Relaxed point defects in Cu2GeS3 (Cc)

Each is one defect in a periodic cell, named by the atoms that it adds and removes. Nearby atoms may have rearranged, and its site needn't be the most stable one. Unless it was free, the lattice is the bulk crystal's, which may come from another functional.

One Cu vacancy (Cu19Ge10S30), relaxed in r2SCAN:
59
Lattice="-8.528 0 6.0884 -7.5307 -5.6057 -6.0921 -17.056 -11.2113 12.1768" pbc="T T T"
Cu -11.762 -8.373 -3.046
S -9.588 -4.655 -2.293
S -12.854 -6.519 -2.218
Cu -16.047 -8.369 0.01
Cu -9.638 -4.65 -0.008
Cu -6.391 -2.823 -0.015
Ge -12.762 -6.553 0.144
S -17.051 -6.47 0.712
S -17.103 -10.259 0.81
S -13.877 -8.372 0.759
S -10.632 -6.555 0.762
S -13.916 -4.703 0.834
S -7.477 -4.682 0.81
S -4.251 -2.766 0.773
Cu -13.865 -8.392 3.031
Cu -17.115 -6.551 2.98
Cu -10.65 -2.777 3.044
Ge -17.026 -10.226 3.149
Cu -10.685 -6.566 3.05
Ge -13.787 -4.631 3.128
Ge -7.397 -4.627 3.166
S -21.363 -14.046 3.819
S -18.159 -12.143 3.845
S -21.33 -10.264 3.793
S -18.136 -8.425 3.811
S -14.955 -6.526 3.844
S -11.681 -4.661 3.819
S -8.5 -2.821 3.82
Cu -21.369 -14.059 6.101
Cu -21.383 -10.256 6.079
Cu -18.127 -8.437 6.084
Cu -11.735 -4.648 6.104
Ge -24.528 -12.215 6.228
Ge -18.079 -12.185 6.2
Ge -14.858 -6.587 6.191
S -25.564 -14.026 6.817
S -22.394 -12.152 6.84
S -12.738 -6.561 6.843
S -19.227 -10.29 6.891
S -15.978 -8.38 6.864
Cu -25.6 -13.995 9.073
Cu -22.427 -12.169 9.127
Cu -15.997 -8.423 9.139
Cu -12.796 -6.566 9.131
Ge -28.764 -15.836 9.24
Ge -19.089 -10.235 9.259
S -23.454 -14.058 9.892
S -20.274 -12.13 9.947
S -23.437 -10.268 9.892
S -17.036 -10.262 9.945
S -20.25 -8.449 9.9
S -17.053 -6.53 9.955
Cu -23.472 -10.265 12.181
Cu -20.179 -8.425 12.183
Ge -20.133 -12.201 12.304
S -27.73 -13.982 12.944
S -24.489 -12.161 12.94
S -21.311 -10.291 12.988
Cu -24.556 -12.12 15.233
